Relaxed structures from a DFT study of Ti at the coincidence interface of Mo(110) with Ru(0001)

They can include metastable forms and reference structures, such as a clean host or a free molecule. Learned potentials proposed many of the starting structures, and made any amorphous part.

A periodic cell (Mo89Ru64Ti), relaxed in r2SCAN with the first 31 atoms held:
154
Lattice="-5.4571 -7.7175 0 11.8238 -2.5725 0 -0.0549 -0.0776 21.9907" pbc="T T T"
Ru -0.762 -8.306 18.39
Ru -5.352 -7.652 18.4
Ru 6.519 -7.525 18.443
Ru 1.784 -7.045 18.424
Ru 4.373 -6.079 18.427
Ru -0.421 -5.485 18.424
Ru 6.842 -4.699 18.4
Ru 9.372 -3.754 18.443
Ru 4.514 -3.25 18.439
Ru -0.374 -2.723 18.427
Ru 2.247 -1.646 18.439
Ru 4.053 -8.742 18.524
Ru -2.884 -6.584 18.488
Ru 9.046 -6.485 18.524
Ru 7.026 -2.016 18.488
Ru 2.083 -4.283 18.559
Mo -3.232 -7.916 20.695
Mo 2.267 -7.928 20.73
Mo 4.991 -7.882 20.741
Mo 7.729 -7.918 20.704
Mo -0.415 -7.815 20.73
Mo 1.317 -5.367 20.724
Mo 6.768 -5.431 20.709
Mo -1.415 -5.324 20.73
Mo 4.039 -5.251 20.724
Mo 9.545 -5.314 20.741
Mo 0.518 -2.761 20.724
Mo 5.887 -2.788 20.695
Mo 11.262 -2.821 20.709
Mo 3.181 -2.73 20.727
Mo 8.598 -2.744 20.704
Mo 1.397 -9.116 0.947
Mo -2.245 -6.541 0.946
Mo 4.12 -9.121 0.957
Mo 6.849 -9.124 0.951
Mo 0.493 -6.534 0.979
Mo 3.213 -6.535 0.962
Mo 5.941 -6.548 0.964
Mo 8.667 -6.548 0.957
Mo -0.416 -3.968 0.961
Mo 2.31 -3.961 0.969
Mo 5.038 -3.965 0.95
Mo 7.755 -3.977 0.951
Mo 10.487 -3.974 0.964
Mo 1.398 -1.39 0.951
Mo 4.132 -1.385 0.952
Mo -3.149 -7.828 3.183
Mo -0.42 -7.824 3.18
Mo 2.307 -7.827 3.184
Mo 5.033 -7.827 3.181
Mo 7.763 -7.831 3.178
Mo -1.331 -5.254 3.183
Mo 1.4 -5.251 3.184
Mo 6.852 -5.258 3.173
Mo 9.584 -5.257 3.182
Mo 4.128 -5.249 3.184
Mo 0.493 -2.678 3.185
Mo 3.221 -2.676 3.183
Mo 5.944 -2.681 3.182
Mo 8.67 -2.684 3.179
Mo 11.399 -2.686 3.173
Mo 1.4 -9.112 5.407
Mo 4.128 -9.112 5.401
Mo 6.857 -9.115 5.407
Mo -2.239 -6.538 5.405
Mo 0.492 -6.536 5.414
Mo 3.219 -6.533 5.413
Mo 5.945 -6.541 5.407
Mo 8.675 -6.539 5.401
Mo -0.412 -3.964 5.413
Mo 2.316 -3.957 5.42
Mo 5.044 -3.967 5.407
Mo 7.762 -3.967 5.407
Mo 10.494 -3.971 5.407
Mo 1.397 -1.387 5.408
Mo 4.132 -1.389 5.414
Mo -3.137 -7.835 7.65
Mo -0.416 -7.816 7.622
Mo 2.321 -7.822 7.63
Mo 5.032 -7.824 7.621
Mo 7.768 -7.828 7.622
Mo 6.861 -5.264 7.628
Mo 9.587 -5.257 7.619
Mo -1.329 -5.243 7.631
Mo 1.408 -5.243 7.63
Mo 4.132 -5.248 7.642
Mo 0.494 -2.675 7.644
Mo 3.226 -2.672 7.635
Mo 8.676 -2.682 7.622
Mo 11.392 -2.68 7.63
Mo 5.937 -2.673 7.65
Mo 6.857 -9.135 9.836
Mo 0.473 -6.568 9.823
Mo 7.748 -3.976 9.837
Mo 1.462 -9.154 9.864
Mo 4.131 -9.071 9.863
Mo 5.965 -6.636 9.85
Mo -2.297 -6.497 9.866
Mo 3.225 -6.467 9.873
Mo 8.713 -6.52 9.862
Mo 5.032 -3.999 9.876
Mo 10.4 -3.984 9.853
Mo -0.356 -3.94 9.869
Mo 2.327 -3.945 9.896
Mo 1.376 -1.411 9.879
Ti 4.204 -1.288 9.899
Ru 8.072 -7.759 12.035
Ru 1.151 -5.593 12.037
Ru 8.631 -2.365 12.037
Ru 0.805 -8.31 12.136
Ru -3.878 -7.838 12.1
Ru -1.29 -6.826 12.136
Ru 3.645 -4.597 12.138
Ru 6.167 -3.363 12.096
Ru 1.259 -2.914 12.137
Ru 3.728 -1.942 12.137
Ru 5.665 -8.873 12.151
Ru 3.371 -7.355 12.163
Ru 5.85 -6.009 12.194
Ru 8.378 -5.006 12.153
Ru -1.249 -4.084 12.159
Ru -0.808 -1.298 12.198
Ru -0.74 -8.273 14.23
Ru 6.557 -7.546 14.244
Ru 1.791 -7.072 14.23
Ru -2.939 -6.588 14.239
Ru -0.454 -5.483 14.23
Ru 9.333 -3.722 14.246
Ru 4.544 -3.27 14.248
Ru 7.039 -2.067 14.239
Ru 2.211 -1.621 14.248
Ru 6.378 -10.264 14.258
Ru 4.067 -8.744 14.283
Ru 9.036 -6.47 14.282
Ru 4.288 -6.005 14.261
Ru 6.833 -4.799 14.255
Ru 2.045 -4.335 14.268
Ru -0.278 -2.775 14.262
Ru 5.645 -8.839 16.342
Ru 0.868 -8.362 16.328
Ru -3.831 -7.883 16.302
Ru 8.137 -7.757 16.319
Ru -1.36 -6.786 16.328
Ru 5.913 -6.091 16.341
Ru 1.14 -5.612 16.293
Ru 8.421 -5.015 16.342
Ru 3.624 -4.56 16.337
Ru -1.183 -4.074 16.349
Ru 10.921 -3.844 16.341
Ru 6.115 -3.34 16.3
Ru 1.305 -2.921 16.337
Ru 8.61 -2.303 16.321
Ru 3.805 -1.843 16.307
Ru 3.365 -7.29 16.35

A periodic cell (Mo89Ru64Ti), relaxed in r2SCAN with the first 31 atoms held:
154
Lattice="-5.4571 -7.7175 0 11.8238 -2.5725 0 -0.0549 -0.0776 21.9907" pbc="T T T"
Ru -0.762 -8.306 18.39
Ru -5.352 -7.652 18.4
Ru 6.519 -7.525 18.443
Ru 1.784 -7.045 18.424
Ru 4.373 -6.079 18.427
Ru -0.421 -5.485 18.424
Ru 6.842 -4.699 18.4
Ru 9.372 -3.754 18.443
Ru 4.514 -3.25 18.439
Ru -0.374 -2.723 18.427
Ru 2.247 -1.646 18.439
Ru 4.053 -8.742 18.524
Ru -2.884 -6.584 18.488
Ru 9.046 -6.485 18.524
Ru 7.026 -2.016 18.488
Ru 2.083 -4.283 18.559
Mo -3.232 -7.916 20.695
Mo 2.267 -7.928 20.73
Mo 4.991 -7.882 20.741
Mo 7.729 -7.918 20.704
Mo -0.415 -7.815 20.73
Mo 1.317 -5.367 20.724
Mo 6.768 -5.431 20.709
Mo -1.415 -5.324 20.73
Mo 4.039 -5.251 20.724
Mo 9.545 -5.314 20.741
Mo 0.518 -2.761 20.724
Mo 5.887 -2.788 20.695
Mo 11.262 -2.821 20.709
Mo 3.181 -2.73 20.727
Mo 8.598 -2.744 20.704
Mo 1.393 -9.122 0.947
Mo -2.249 -6.548 0.945
Mo 4.117 -9.129 0.957
Mo 6.844 -9.13 0.951
Mo 5.936 -6.554 0.961
Mo 8.661 -6.553 0.957
Mo 0.487 -6.54 0.979
Mo 3.208 -6.542 0.964
Mo -0.421 -3.975 0.963
Mo 2.305 -3.968 0.969
Mo 5.035 -3.973 0.951
Mo 7.751 -3.983 0.951
Mo 10.481 -3.98 0.965
Mo 1.392 -1.396 0.952
Mo 4.126 -1.392 0.951
Mo -3.16 -7.839 3.185
Mo -0.428 -7.834 3.178
Mo 2.3 -7.84 3.18
Mo 5.027 -7.842 3.184
Mo 7.754 -7.843 3.176
Mo -1.343 -5.263 3.183
Mo 1.391 -5.263 3.185
Mo 4.121 -5.263 3.182
Mo 6.845 -5.27 3.177
Mo 9.575 -5.268 3.184
Mo 0.483 -2.69 3.183
Mo 3.211 -2.689 3.18
Mo 5.935 -2.693 3.182
Mo 8.661 -2.697 3.179
Mo 11.39 -2.699 3.176
Mo 1.388 -9.129 5.407
Mo 4.112 -9.13 5.403
Mo 6.841 -9.136 5.412
Mo -2.253 -6.556 5.405
Mo 0.478 -6.554 5.406
Mo 3.209 -6.552 5.41
Mo 5.934 -6.56 5.41
Mo 8.663 -6.555 5.41
Mo -0.426 -3.982 5.412
Mo 2.3 -3.978 5.417
Mo 5.027 -3.983 5.407
Mo 7.75 -3.983 5.407
Mo 10.48 -3.989 5.408
Mo 1.388 -1.412 5.408
Mo 4.117 -1.407 5.413
Mo 7.753 -7.855 7.626
Mo -3.162 -7.85 7.638
Mo -0.433 -7.839 7.613
Mo 2.298 -7.842 7.627
Mo 5.017 -7.849 7.62
Mo -1.343 -5.27 7.627
Mo 1.397 -5.268 7.625
Mo 4.119 -5.272 7.644
Mo 6.838 -5.285 7.629
Mo 9.57 -5.284 7.624
Mo 3.215 -2.694 7.642
Mo 5.927 -2.696 7.635
Mo 8.667 -2.711 7.639
Mo 11.379 -2.706 7.631
Mo 0.47 -2.691 7.655
Mo 6.824 -9.173 9.843
Mo 0.452 -6.588 9.818
Mo 7.684 -4.011 9.845
Mo 1.404 -9.186 9.861
Mo 4.1 -9.072 9.865
Mo 5.945 -6.675 9.853
Mo -2.314 -6.561 9.862
Mo 3.207 -6.502 9.871
Mo 8.694 -6.541 9.857
Mo -0.37 -4.008 9.865
Mo 2.293 -3.986 9.887
Mo 5.011 -4.006 9.876
Ti 10.357 -4.021 9.899
Mo 1.395 -1.442 9.881
Mo 4.174 -1.32 9.853
Ru 8.086 -7.76 12.031
Ru 1.164 -5.596 12.04
Ru 8.629 -2.355 12.025
Ru 5.665 -8.858 12.15
Ru 0.821 -8.299 12.14
Ru -3.867 -7.834 12.107
Ru -1.28 -6.809 12.137
Ru 8.399 -4.998 12.149
Ru 3.652 -4.584 12.131
Ru 6.165 -3.356 12.116
Ru 1.277 -2.909 12.132
Ru 3.389 -7.336 12.179
Ru 5.862 -5.991 12.184
Ru -1.255 -4.053 12.152
Ru 3.75 -1.92 12.162
Ru -0.777 -1.287 12.182
Ru -0.732 -8.261 14.228
Ru 6.563 -7.538 14.242
Ru 1.799 -7.065 14.231
Ru -2.933 -6.581 14.242
Ru -0.452 -5.47 14.224
Ru 9.338 -3.715 14.244
Ru 7.045 -2.061 14.244
Ru 6.375 -10.255 14.251
Ru 4.069 -8.74 14.284
Ru 9.041 -6.467 14.284
Ru 4.298 -5.993 14.259
Ru 6.842 -4.792 14.258
Ru 2.05 -4.329 14.264
Ru 4.546 -3.27 14.254
Ru -0.276 -2.768 14.255
Ru 2.212 -1.619 14.252
Ru 5.65 -8.837 16.34
Ru 0.872 -8.357 16.328
Ru -3.831 -7.876 16.301
Ru 8.141 -7.752 16.32
Ru -1.357 -6.78 16.327
Ru 5.916 -6.087 16.34
Ru 1.142 -5.608 16.292
Ru 8.425 -5.012 16.342
Ru 3.624 -4.557 16.337
Ru -1.179 -4.069 16.349
Ru 10.924 -3.841 16.338
Ru 6.119 -3.337 16.302
Ru 1.307 -2.919 16.335
Ru 8.614 -2.299 16.321
Ru 3.808 -1.838 16.308
Ru 3.369 -7.284 16.35

A periodic cell (Mo89Ru64Ti), relaxed in r2SCAN with the first 31 atoms held:
154
Lattice="-5.4571 -7.7175 0 11.8238 -2.5725 0 -0.0549 -0.0776 21.9907" pbc="T T T"
Ru -0.762 -8.306 18.39
Ru -5.352 -7.652 18.4
Ru 6.519 -7.525 18.443
Ru 1.784 -7.045 18.424
Ru 4.373 -6.079 18.427
Ru -0.421 -5.485 18.424
Ru 6.842 -4.699 18.4
Ru 9.372 -3.754 18.443
Ru 4.514 -3.25 18.439
Ru -0.374 -2.723 18.427
Ru 2.247 -1.646 18.439
Ru 4.053 -8.742 18.524
Ru -2.884 -6.584 18.488
Ru 9.046 -6.485 18.524
Ru 7.026 -2.016 18.488
Ru 2.083 -4.283 18.559
Mo -3.232 -7.916 20.695
Mo 2.267 -7.928 20.73
Mo 4.991 -7.882 20.741
Mo 7.729 -7.918 20.704
Mo -0.415 -7.815 20.73
Mo 1.317 -5.367 20.724
Mo 6.768 -5.431 20.709
Mo -1.415 -5.324 20.73
Mo 4.039 -5.251 20.724
Mo 9.545 -5.314 20.741
Mo 0.518 -2.761 20.724
Mo 5.887 -2.788 20.695
Mo 11.262 -2.821 20.709
Mo 3.181 -2.73 20.727
Mo 8.598 -2.744 20.704
Mo 1.399 -9.113 0.947
Mo -2.243 -6.537 0.947
Mo 5.041 -3.963 0.948
Mo 1.399 -1.386 0.95
Mo 4.122 -9.119 0.957
Mo 6.852 -9.121 0.951
Mo 0.494 -6.531 0.981
Mo 3.214 -6.531 0.963
Mo 5.943 -6.544 0.965
Mo 8.668 -6.544 0.956
Mo -0.413 -3.966 0.963
Mo 2.312 -3.958 0.969
Mo 7.756 -3.973 0.951
Mo 10.489 -3.971 0.964
Mo 4.134 -1.383 0.952
Mo -3.142 -7.822 3.185
Mo -0.414 -7.814 3.18
Mo 2.313 -7.821 3.181
Mo 5.037 -7.822 3.181
Mo 7.767 -7.825 3.178
Mo 6.855 -5.251 3.174
Mo 9.587 -5.25 3.181
Mo -1.329 -5.246 3.18
Mo 1.404 -5.245 3.189
Mo 4.131 -5.243 3.186
Mo 0.497 -2.673 3.187
Mo 3.225 -2.669 3.178
Mo 5.947 -2.672 3.185
Mo 8.675 -2.678 3.178
Mo 11.404 -2.68 3.173
Mo 1.407 -9.101 5.405
Mo 4.133 -9.102 5.404
Mo 6.863 -9.106 5.403
Mo -2.232 -6.528 5.407
Mo 0.498 -6.526 5.407
Mo 3.229 -6.528 5.411
Mo 5.952 -6.531 5.407
Mo 8.683 -6.53 5.404
Mo -0.413 -3.952 5.41
Mo 2.318 -3.955 5.425
Mo 5.044 -3.955 5.41
Mo 7.768 -3.957 5.403
Mo 10.499 -3.96 5.408
Mo 1.406 -1.383 5.41
Mo 4.137 -1.38 5.422
Mo -3.139 -7.812 7.64
Mo -0.402 -7.804 7.621
Mo 2.318 -7.799 7.642
Mo 5.05 -7.818 7.617
Mo 7.776 -7.816 7.622
Mo -1.307 -5.236 7.643
Mo 1.42 -5.222 7.624
Mo 4.145 -5.235 7.643
Mo 6.864 -5.247 7.628
Mo 9.588 -5.24 7.615
Mo 0.502 -2.66 7.644
Mo 3.237 -2.653 7.644
Mo 5.957 -2.664 7.641
Mo 8.68 -2.667 7.623
Mo 11.408 -2.672 7.629
Mo 6.868 -9.123 9.837
Mo 5.987 -6.62 9.849
Mo 7.753 -3.96 9.836
Mo 1.436 -9.164 9.866
Mo 4.143 -9.055 9.862
Ti 0.484 -6.551 9.866
Mo -2.299 -6.522 9.863
Mo 3.272 -6.458 9.866
Mo 8.723 -6.503 9.862
Mo 2.312 -3.965 9.89
Mo 5.028 -3.961 9.883
Mo 10.408 -3.96 9.85
Mo -0.363 -3.891 9.864
Mo 1.411 -1.403 9.886
Mo 4.205 -1.281 9.857
Ru 8.074 -7.76 12.027
Ru 1.157 -5.583 12.036
Ru 8.63 -2.364 12.028
Ru 5.662 -8.879 12.149
Ru 0.808 -8.33 12.143
Ru -3.891 -7.835 12.114
Ru -1.309 -6.829 12.142
Ru 8.372 -5.011 12.149
Ru 3.639 -4.59 12.132
Ru 6.176 -3.376 12.111
Ru 1.268 -2.916 12.13
Ru 3.358 -7.356 12.161
Ru 5.841 -6.013 12.192
Ru -1.244 -4.1 12.158
Ru 3.741 -1.926 12.153
Ru -0.807 -1.307 12.194
Ru -0.739 -8.272 14.234
Ru 6.555 -7.548 14.242
Ru 1.784 -7.076 14.228
Ru -2.942 -6.588 14.242
Ru -0.455 -5.492 14.229
Ru 9.333 -3.725 14.242
Ru 7.041 -2.07 14.242
Ru 6.373 -10.267 14.259
Ru 4.066 -8.745 14.281
Ru 9.036 -6.471 14.279
Ru 4.284 -6.006 14.259
Ru 6.831 -4.805 14.257
Ru 2.039 -4.342 14.263
Ru 4.54 -3.278 14.252
Ru -0.277 -2.779 14.259
Ru 2.205 -1.628 14.251
Ru 5.644 -8.841 16.342
Ru 0.867 -8.363 16.33
Ru -3.833 -7.883 16.303
Ru 8.137 -7.757 16.318
Ru 3.362 -7.291 16.347
Ru -1.361 -6.787 16.329
Ru 5.91 -6.094 16.341
Ru 1.139 -5.614 16.294
Ru 8.421 -5.017 16.342
Ru 3.62 -4.562 16.335
Ru -1.183 -4.077 16.346
Ru 10.919 -3.847 16.34
Ru 6.115 -3.342 16.301
Ru 1.306 -2.926 16.335
Ru 8.61 -2.304 16.319
Ru 3.805 -1.843 16.306

A periodic cell (Mo89Ru64Ti), relaxed in r2SCAN with the first 31 atoms held:
154
Lattice="-5.4571 -7.7175 0 11.8238 -2.5725 0 -0.0549 -0.0776 21.9907" pbc="T T T"
Ru -0.762 -8.306 18.39
Ru -5.352 -7.652 18.4
Ru 6.519 -7.525 18.443
Ru 1.784 -7.045 18.424
Ru 4.373 -6.079 18.427
Ru -0.421 -5.485 18.424
Ru 6.842 -4.699 18.4
Ru 9.372 -3.754 18.443
Ru 4.514 -3.25 18.439
Ru -0.374 -2.723 18.427
Ru 2.247 -1.646 18.439
Ru 4.053 -8.742 18.524
Ru -2.884 -6.584 18.488
Ru 9.046 -6.485 18.524
Ru 7.026 -2.016 18.488
Ru 2.083 -4.283 18.559
Mo -3.232 -7.916 20.695
Mo 2.267 -7.928 20.73
Mo 4.991 -7.882 20.741
Mo 7.729 -7.918 20.704
Mo -0.415 -7.815 20.73
Mo 1.317 -5.367 20.724
Mo 6.768 -5.431 20.709
Mo -1.415 -5.324 20.73
Mo 4.039 -5.251 20.724
Mo 9.545 -5.314 20.741
Mo 0.518 -2.761 20.724
Mo 5.887 -2.788 20.695
Mo 11.262 -2.821 20.709
Mo 3.181 -2.73 20.727
Mo 8.598 -2.744 20.704
Mo 1.396 -9.117 0.948
Mo -2.246 -6.541 0.947
Mo 4.12 -9.123 0.956
Mo 6.849 -9.125 0.951
Mo 0.493 -6.536 0.977
Mo 3.211 -6.535 0.964
Mo 5.942 -6.55 0.964
Mo 8.665 -6.547 0.955
Mo -0.416 -3.97 0.963
Mo 2.309 -3.962 0.969
Mo 5.038 -3.967 0.951
Mo 7.755 -3.978 0.951
Mo 10.486 -3.975 0.963
Mo 1.397 -1.391 0.954
Mo 4.131 -1.387 0.951
Mo -3.149 -7.831 3.184
Mo -0.421 -7.823 3.181
Mo 2.308 -7.829 3.181
Mo 5.033 -7.83 3.18
Mo 7.763 -7.834 3.181
Mo -1.333 -5.253 3.178
Mo 1.398 -5.25 3.189
Mo 4.129 -5.252 3.181
Mo 6.851 -5.259 3.174
Mo 9.585 -5.259 3.184
Mo 0.49 -2.678 3.185
Mo 3.22 -2.678 3.181
Mo 5.943 -2.682 3.182
Mo 8.671 -2.687 3.178
Mo 11.398 -2.688 3.174
Mo 1.399 -9.113 5.403
Mo 4.129 -9.115 5.405
Mo 6.852 -9.117 5.403
Mo -2.239 -6.543 5.411
Mo 0.49 -6.537 5.409
Mo 3.219 -6.536 5.41
Mo 5.944 -6.544 5.407
Mo 8.675 -6.542 5.404
Mo -0.415 -3.964 5.418
Mo 2.315 -3.963 5.414
Mo 5.038 -3.967 5.41
Mo 7.762 -3.97 5.403
Mo 10.492 -3.971 5.41
Mo 1.398 -1.394 5.406
Mo 4.132 -1.394 5.416
Mo -3.143 -7.825 7.637
Mo -0.41 -7.82 7.614
Mo 2.316 -7.821 7.63
Mo 5.03 -7.827 7.617
Mo 7.77 -7.834 7.622
Mo 4.135 -5.252 7.64
Mo 6.857 -5.266 7.629
Mo 9.58 -5.258 7.617
Mo -1.328 -5.247 7.632
Mo 1.408 -5.243 7.63
Mo 0.491 -2.68 7.646
Mo 5.953 -2.684 7.637
Mo 8.665 -2.678 7.623
Mo 11.408 -2.693 7.641
Mo 3.216 -2.664 7.652
Mo 6.845 -9.117 9.834
Mo 0.471 -6.568 9.826
Mo 5.975 -6.647 9.849
Mo 7.741 -3.985 9.839
Mo 1.428 -9.155 9.862
Mo 4.14 -9.078 9.862
Mo -2.297 -6.543 9.863
Mo 3.222 -6.468 9.873
Mo 8.71 -6.521 9.861
Mo 2.318 -3.99 9.884
Mo 5.016 -3.978 9.879
Mo 10.369 -3.985 9.853
Mo -0.358 -3.938 9.87
Ti 1.403 -1.416 9.938
Mo 4.225 -1.306 9.851
Ru 8.076 -7.76 12.027
Ru 1.156 -5.596 12.046
Ru 8.626 -2.359 12.027
Ru 0.815 -8.307 12.147
Ru -3.871 -7.828 12.118
Ru -1.292 -6.815 12.143
Ru 3.641 -4.585 12.14
Ru 6.171 -3.363 12.104
Ru 1.275 -2.929 12.145
Ru 3.729 -1.933 12.133
Ru 5.669 -8.877 12.157
Ru 3.372 -7.355 12.162
Ru 5.851 -6 12.185
Ru 8.378 -5.008 12.155
Ru -1.248 -4.081 12.162
Ru -0.791 -1.297 12.171
Ru -0.738 -8.27 14.229
Ru 6.557 -7.542 14.243
Ru 1.794 -7.071 14.232
Ru -2.937 -6.587 14.243
Ru -0.453 -5.48 14.231
Ru 9.338 -3.721 14.242
Ru 7.041 -2.065 14.242
Ru 2.21 -1.624 14.247
Ru 6.373 -10.266 14.261
Ru 4.066 -8.743 14.285
Ru 9.037 -6.469 14.283
Ru 4.289 -6.003 14.256
Ru 6.834 -4.798 14.256
Ru 2.047 -4.333 14.271
Ru 4.543 -3.271 14.25
Ru -0.279 -2.768 14.258
Ru 5.646 -8.839 16.342
Ru 0.869 -8.361 16.329
Ru -3.831 -7.882 16.303
Ru 8.138 -7.754 16.318
Ru -1.36 -6.785 16.327
Ru 5.912 -6.09 16.34
Ru 1.141 -5.611 16.295
Ru 8.421 -5.014 16.341
Ru 3.625 -4.56 16.337
Ru -1.182 -4.07 16.348
Ru 10.921 -3.845 16.339
Ru 6.117 -3.339 16.301
Ru 1.304 -2.92 16.336
Ru 8.611 -2.302 16.32
Ru 3.803 -1.842 16.305
Ru 3.366 -7.289 16.351

A periodic cell (Mo89Ru64Ti), relaxed in r2SCAN with the first 31 atoms held:
154
Lattice="-5.4571 -7.7175 0 11.8238 -2.5725 0 -0.0549 -0.0776 21.9907" pbc="T T T"
Ru -0.762 -8.306 18.39
Ru -5.352 -7.652 18.4
Ru 6.519 -7.525 18.443
Ru 1.784 -7.045 18.424
Ru 4.373 -6.079 18.427
Ru -0.421 -5.485 18.424
Ru 6.842 -4.699 18.4
Ru 9.372 -3.754 18.443
Ru 4.514 -3.25 18.439
Ru -0.374 -2.723 18.427
Ru 2.247 -1.646 18.439
Ru 4.053 -8.742 18.524
Ru -2.884 -6.584 18.488
Ru 9.046 -6.485 18.524
Ru 7.026 -2.016 18.488
Ru 2.083 -4.283 18.559
Mo -3.232 -7.916 20.695
Mo 2.267 -7.928 20.73
Mo 4.991 -7.882 20.741
Mo 7.729 -7.918 20.704
Mo -0.415 -7.815 20.73
Mo 1.317 -5.367 20.724
Mo 6.768 -5.431 20.709
Mo -1.415 -5.324 20.73
Mo 4.039 -5.251 20.724
Mo 9.545 -5.314 20.741
Mo 0.518 -2.761 20.724
Mo 5.887 -2.788 20.695
Mo 11.262 -2.821 20.709
Mo 3.181 -2.73 20.727
Mo 8.598 -2.744 20.704
Mo 1.395 -9.114 0.948
Mo 6.847 -9.122 0.948
Mo -2.248 -6.54 0.948
Mo 4.13 -1.385 0.948
Mo 4.119 -9.121 0.957
Mo 0.49 -6.533 0.978
Mo 3.21 -6.533 0.963
Mo 5.94 -6.547 0.964
Mo 8.664 -6.546 0.956
Mo -0.418 -3.967 0.965
Mo 2.307 -3.96 0.968
Mo 5.035 -3.964 0.951
Mo 7.753 -3.976 0.951
Mo 10.484 -3.973 0.963
Mo 1.395 -1.389 0.952
Mo -3.152 -7.825 3.18
Mo -0.425 -7.819 3.181
Mo 2.305 -7.824 3.18
Mo 5.03 -7.825 3.181
Mo 7.761 -7.828 3.181
Mo 6.848 -5.254 3.173
Mo 9.579 -5.253 3.182
Mo -1.336 -5.248 3.182
Mo 1.396 -5.249 3.187
Mo 4.124 -5.247 3.182
Mo 0.487 -2.675 3.185
Mo 3.213 -2.673 3.183
Mo 5.939 -2.677 3.181
Mo 8.667 -2.682 3.178
Mo 11.398 -2.684 3.177
Mo 1.393 -9.106 5.403
Mo 4.123 -9.108 5.401
Mo 6.853 -9.112 5.405
Mo -2.242 -6.532 5.411
Mo 0.488 -6.532 5.407
Mo 3.213 -6.529 5.413
Mo 5.94 -6.537 5.405
Mo 8.667 -6.532 5.402
Mo -0.422 -3.958 5.41
Mo 2.307 -3.959 5.417
Mo 5.032 -3.961 5.406
Mo 7.757 -3.963 5.406
Mo 10.486 -3.965 5.409
Mo 1.392 -1.39 5.416
Mo 4.124 -1.385 5.417
Mo -3.151 -7.817 7.641
Mo -0.42 -7.813 7.614
Mo 2.315 -7.818 7.626
Mo 5.031 -7.822 7.618
Mo 7.763 -7.823 7.622
Mo 6.842 -5.252 7.627
Mo 9.586 -5.255 7.63
Mo -1.333 -5.242 7.63
Mo 1.387 -5.229 7.642
Mo 4.129 -5.246 7.638
Mo 0.485 -2.66 7.645
Mo 3.221 -2.664 7.641
Mo 5.938 -2.671 7.641
Mo 8.658 -2.669 7.619
Mo 11.391 -2.675 7.629
Mo 6.855 -9.127 9.838
Mo 0.484 -6.587 9.826
Mo 5.962 -6.637 9.85
Mo 7.734 -3.977 9.839
Mo 1.413 -9.151 9.863
Mo 4.129 -9.069 9.858
Mo -2.287 -6.511 9.866
Mo 3.216 -6.466 9.869
Mo 8.675 -6.506 9.853
Mo 2.334 -3.957 9.883
Mo 5.002 -3.966 9.883
Ti -0.363 -3.924 9.914
Mo 10.374 -3.932 9.853
Mo 1.392 -1.413 9.885
Mo 4.184 -1.288 9.854
Ru 8.076 -7.761 12.03
Ru 1.161 -5.597 12.033
Ru 8.627 -2.362 12.028
Ru 5.664 -8.884 12.149
Ru -3.88 -7.835 12.11
Ru -1.289 -6.82 12.14
Ru 3.642 -4.593 12.143
Ru 6.173 -3.366 12.107
Ru 1.283 -2.925 12.135
Ru 0.814 -8.316 12.154
Ru 3.376 -7.355 12.159
Ru 5.857 -6.007 12.189
Ru 8.384 -5.012 12.15
Ru -1.263 -4.087 12.152
Ru 3.746 -1.934 12.152
Ru -0.785 -1.32 12.18
Ru -0.738 -8.272 14.231
Ru 6.558 -7.548 14.242
Ru 1.794 -7.073 14.232
Ru -2.936 -6.588 14.242
Ru -0.448 -5.484 14.228
Ru 9.342 -3.723 14.241
Ru 7.044 -2.068 14.242
Ru 6.377 -10.268 14.255
Ru 4.068 -8.746 14.282
Ru 9.047 -6.473 14.286
Ru 4.293 -6.006 14.259
Ru 6.836 -4.801 14.256
Ru 2.049 -4.339 14.268
Ru 4.546 -3.278 14.254
Ru -0.27 -2.78 14.258
Ru 2.21 -1.627 14.252
Ru 5.648 -8.842 16.341
Ru 0.871 -8.363 16.33
Ru -3.831 -7.882 16.302
Ru 8.138 -7.756 16.318
Ru 3.368 -7.291 16.349
Ru -1.359 -6.786 16.328
Ru 5.914 -6.092 16.34
Ru 1.142 -5.613 16.295
Ru 8.423 -5.016 16.338
Ru 3.624 -4.563 16.338
Ru -1.179 -4.074 16.349
Ru 6.119 -3.341 16.301
Ru 1.307 -2.925 16.337
Ru 8.613 -2.304 16.32
Ru 3.807 -1.844 16.308
Ru -0.9 -1.276 16.338
